Relaxed surfaces of Co3B (Pnma)

Miller indices refer to the conventional cell with roughly a = 5.2 Å, b = 6.6 Å, c = 4.4 Å. A slab's termination, or an adsorbate's site, needn't be the most stable one. Unless it was free, the lattice is the bulk crystal's, which may come from another functional.

A (110) slab (8 B and 24 Co atoms, net moment 31.2 μB), relaxed in RPBE:
32
Lattice="4.4474 0 0 0 8.4426 0 0 0 21.1908" pbc="T T F"
B 0.345 8.297 7.139
Co 1.594 6.739 7.157
Co 0.623 1.838 7.538
Co 0.602 4.4 7.542
Co 2.869 0.423 7.626
Co 2.867 2.954 7.637
B 2.645 4.943 7.792
Co 3.818 6.57 8.014
B 1.93 1.509 9.079
Co 0.708 8.31 9.11
Co 1.651 5.979 9.434
Co 1.522 3.466 9.584
Co 3.757 4.527 9.579
Co 3.83 1.972 9.654
B 4.198 6.487 10.033
Co 2.92 8.111 10.092
Co 1.528 1.442 11.099
B 0.25 3.066 11.158
Co 0.618 7.581 11.537
Co 0.69 5.026 11.612
Co 2.926 6.087 11.606
Co 2.796 3.574 11.757
Co 3.74 1.243 12.081
B 2.517 8.044 12.112
Co 0.629 2.983 13.177
B 1.803 4.61 13.398
Co 1.578 0.687 13.564
Co 3.846 5.153 13.649
Co 1.58 6.599 13.554
Co 3.825 7.715 13.653
Co 2.854 2.814 14.034
B 4.102 1.256 14.052

A (110) slab with N added as an adsorbate (16 B, 48 Co and 1 N atoms, net moment 62.9 μB), relaxed in RPBE with the first 32 atoms held:
65
Lattice="-8.8948 0 0 -4.4474 -8.4426 0 0 0 21.1908" pbc="T T F"
Co -7.301 -1.704 5.907
Co -2.854 -1.704 5.907
B -8.55 -0.145 5.889
B -4.102 -0.145 5.889
Co -8.272 -6.605 6.288
Co -3.825 -6.605 6.288
Co -8.293 -4.043 6.292
Co -3.846 -4.043 6.292
Co -10.473 -8.019 6.376
Co -6.026 -8.019 6.376
Co -10.475 -5.489 6.387
Co -6.028 -5.489 6.387
B -10.698 -3.5 6.542
B -6.25 -3.5 6.542
Co -9.524 -1.872 6.764
Co -5.077 -1.872 6.764
B -11.412 -6.934 7.829
B -6.965 -6.934 7.829
Co -8.187 -0.133 7.86
Co -3.74 -0.133 7.86
Co -7.243 -2.463 8.184
Co -2.796 -2.463 8.184
Co -7.373 -4.976 8.334
Co -2.926 -4.976 8.334
Co -9.585 -3.916 8.329
Co -5.138 -3.916 8.329
Co -9.512 -6.47 8.404
Co -5.065 -6.47 8.404
B -9.145 -1.955 8.783
B -4.697 -1.955 8.783
Co -5.975 -0.332 8.842
Co -1.528 -0.332 8.842
Co -11.803 -7.005 9.852
Co -7.365 -7 9.857
B -8.648 -5.366 9.89
B -4.188 -5.384 9.904
Co -8.271 -0.851 10.279
Co -3.86 -0.856 10.31
Co -8.215 -3.412 10.365
Co -3.759 -3.42 10.36
Co -5.976 -2.346 10.367
Co -1.538 -2.343 10.356
Co -10.541 -4.86 10.519
Co -6.091 -4.863 10.504
Co -9.594 -7.193 10.829
Co -5.134 -7.211 10.802
B -1.96 -0.384 10.831
B -6.4 -0.378 10.87
Co -8.249 -5.458 11.898
Co -3.849 -5.464 11.921
B -7.097 -3.823 12.134
B -2.669 -3.839 12.168
Co -7.174 -7.726 12.345
Co -7.361 -1.874 12.291
Co -2.903 -1.837 12.303
Co -11.852 -7.784 12.412
Co -9.541 -3.314 12.391
Co -5.045 -3.276 12.393
Co -0.665 -0.781 12.366
Co -5.158 -0.69 12.459
B -4.955 -7.235 12.792
Co -10.547 -5.635 12.812
Co -6.046 -5.569 12.813
B -8.985 -7.106 12.97
N -10.267 -7.474 13.464

A (110) slab with O added as an adsorbate (16 B, 48 Co and 1 O atoms, net moment 63.8 μB), relaxed in RPBE with the first 32 atoms held:
65
Lattice="-8.8948 0 0 -4.4474 -8.4426 0 0 0 21.1908" pbc="T T F"
Co -7.301 -1.704 5.907
Co -2.854 -1.704 5.907
B -8.55 -0.145 5.889
B -4.102 -0.145 5.889
Co -8.272 -6.605 6.288
Co -3.825 -6.605 6.288
Co -8.293 -4.043 6.292
Co -3.846 -4.043 6.292
Co -10.473 -8.019 6.376
Co -6.026 -8.019 6.376
Co -10.475 -5.489 6.387
Co -6.028 -5.489 6.387
B -10.698 -3.5 6.542
B -6.25 -3.5 6.542
Co -9.524 -1.872 6.764
Co -5.077 -1.872 6.764
B -11.412 -6.934 7.829
B -6.965 -6.934 7.829
Co -8.187 -0.133 7.86
Co -3.74 -0.133 7.86
Co -7.243 -2.463 8.184
Co -2.796 -2.463 8.184
Co -7.373 -4.976 8.334
Co -2.926 -4.976 8.334
Co -9.585 -3.916 8.329
Co -5.138 -3.916 8.329
Co -9.512 -6.47 8.404
Co -5.065 -6.47 8.404
B -9.145 -1.955 8.783
B -4.697 -1.955 8.783
Co -5.975 -0.332 8.842
Co -1.528 -0.332 8.842
Co -11.793 -6.996 9.858
Co -7.398 -6.996 9.861
B -8.668 -5.351 9.873
B -4.187 -5.381 9.904
Co -8.206 -3.396 10.348
Co -1.529 -2.354 10.348
Co -3.845 -0.85 10.292
Co -8.271 -0.848 10.285
Co -3.762 -3.418 10.36
Co -5.971 -2.346 10.362
Co -10.546 -4.886 10.543
Co -6.086 -4.855 10.498
Co -5.154 -7.194 10.813
B -1.945 -0.404 10.828
B -6.374 -0.38 10.878
Co -9.603 -7.187 10.966
Co -3.845 -5.461 11.927
Co -8.245 -5.425 11.853
B -7.088 -3.797 12.123
B -2.647 -3.836 12.146
Co -11.963 -7.784 12.249
Co -7.259 -7.734 12.313
Co -7.328 -1.829 12.296
Co -2.886 -1.849 12.296
Co -9.504 -3.282 12.386
Co -5.046 -3.282 12.4
Co -5.065 -0.767 12.4
Co -0.676 -0.769 12.377
B -5.009 -7.238 12.814
Co -6.069 -5.574 12.793
Co -10.538 -5.552 12.911
B -8.96 -7.124 13.173
O -9.727 -6.738 14.179

A (110) slab with O added as an adsorbate (16 B, 48 Co and 1 O atoms, net moment 63.4 μB), relaxed in RPBE with the first 32 atoms held:
65
Lattice="-8.8948 0 0 -4.4474 -8.4426 0 0 0 21.1908" pbc="T T F"
Co -7.301 -1.704 5.907
Co -2.854 -1.704 5.907
B -8.55 -0.145 5.889
B -4.102 -0.145 5.889
Co -8.272 -6.605 6.288
Co -3.825 -6.605 6.288
Co -8.293 -4.043 6.292
Co -3.846 -4.043 6.292
Co -10.473 -8.019 6.376
Co -6.026 -8.019 6.376
Co -10.475 -5.489 6.387
Co -6.028 -5.489 6.387
B -10.698 -3.5 6.542
B -6.25 -3.5 6.542
Co -9.524 -1.872 6.764
Co -5.077 -1.872 6.764
B -11.412 -6.934 7.829
B -6.965 -6.934 7.829
Co -8.187 -0.133 7.86
Co -3.74 -0.133 7.86
Co -7.243 -2.463 8.184
Co -2.796 -2.463 8.184
Co -7.373 -4.976 8.334
Co -2.926 -4.976 8.334
Co -9.585 -3.916 8.329
Co -5.138 -3.916 8.329
Co -9.512 -6.47 8.404
Co -5.065 -6.47 8.404
B -9.145 -1.955 8.783
B -4.697 -1.955 8.783
Co -5.975 -0.332 8.842
Co -1.528 -0.332 8.842
Co -11.839 -7.011 9.871
Co -7.344 -6.992 9.852
B -8.646 -5.381 9.904
B -4.191 -5.375 9.897
Co -3.761 -3.409 10.348
Co -8.31 -0.853 10.308
Co -3.796 -0.856 10.275
Co -8.198 -3.418 10.357
Co -1.524 -2.366 10.352
Co -5.962 -2.341 10.351
Co -10.549 -4.867 10.496
Co -6.088 -4.864 10.487
Co -9.593 -7.203 10.819
B -6.408 -0.39 10.849
Co -5.166 -7.192 10.932
B -1.889 -0.407 10.883
Co -8.287 -5.456 11.923
Co -3.799 -5.433 11.91
B -2.64 -3.813 12.129
Co -7.447 -7.764 12.25
B -7.108 -3.845 12.164
Co -7.306 -1.878 12.288
Co -2.864 -1.841 12.3
Co -11.617 -7.738 12.354
Co -9.487 -3.286 12.391
Co -5.057 -3.297 12.386
Co -5.067 -0.782 12.366
Co -0.65 -0.795 12.469
Co -6.062 -5.615 12.745
B -9.371 -7.226 12.804
Co -10.481 -5.573 12.792
B -4.654 -7.003 13.076
O -13.094 -8.007 13.84

A (110) slab (16 B and 48 Co atoms, net moment 62.6 μB), relaxed in RPBE with the first 32 atoms held:
64
Lattice="-8.8948 0 0 -4.4474 -8.4426 0 0 0 21.1908" pbc="T T F"
Co -7.301 -1.704 5.907
Co -2.854 -1.704 5.907
B -8.55 -0.145 5.889
B -4.102 -0.145 5.889
Co -8.272 -6.605 6.288
Co -3.825 -6.605 6.288
Co -8.293 -4.043 6.292
Co -3.846 -4.043 6.292
Co -10.473 -8.019 6.376
Co -6.026 -8.019 6.376
Co -10.475 -5.489 6.387
Co -6.028 -5.489 6.387
B -10.698 -3.5 6.542
B -6.25 -3.5 6.542
Co -9.524 -1.872 6.764
Co -5.077 -1.872 6.764
B -11.412 -6.934 7.829
B -6.965 -6.934 7.829
Co -8.187 -0.133 7.86
Co -3.74 -0.133 7.86
Co -7.243 -2.463 8.184
Co -2.796 -2.463 8.184
Co -7.373 -4.976 8.334
Co -2.926 -4.976 8.334
Co -9.585 -3.916 8.329
Co -5.138 -3.916 8.329
Co -9.512 -6.47 8.404
Co -5.065 -6.47 8.404
B -9.145 -1.955 8.783
B -4.697 -1.955 8.783
Co -5.975 -0.332 8.842
Co -1.528 -0.332 8.842
Co -11.812 -6.998 9.848
Co -7.37 -7.002 9.851
B -8.643 -5.376 9.908
B -4.196 -5.376 9.909
Co -8.269 -0.86 10.287
Co -3.837 -0.86 10.292
Co -8.206 -3.415 10.361
Co -3.754 -3.417 10.362
Co -5.969 -2.361 10.355
Co -1.521 -2.352 10.357
Co -10.545 -4.863 10.51
Co -6.099 -4.868 10.507
Co -9.609 -7.192 10.836
Co -5.151 -7.199 10.827
B -6.365 -0.402 10.865
B -1.938 -0.394 10.857
Co -8.259 -5.458 11.925
Co -3.823 -5.457 11.929
B -7.091 -3.823 12.146
B -2.65 -3.835 12.162
Co -11.799 -7.758 12.297
Co -7.284 -7.75 12.325
Co -7.309 -1.838 12.304
Co -2.87 -1.843 12.304
Co -9.501 -3.294 12.398
Co -5.043 -3.283 12.4
Co -5.068 -0.707 12.414
Co -0.627 -0.738 12.394
B -9.197 -7.172 12.801
B -4.83 -7.197 12.804
Co -10.487 -5.641 12.78
Co -6.04 -5.613 12.788
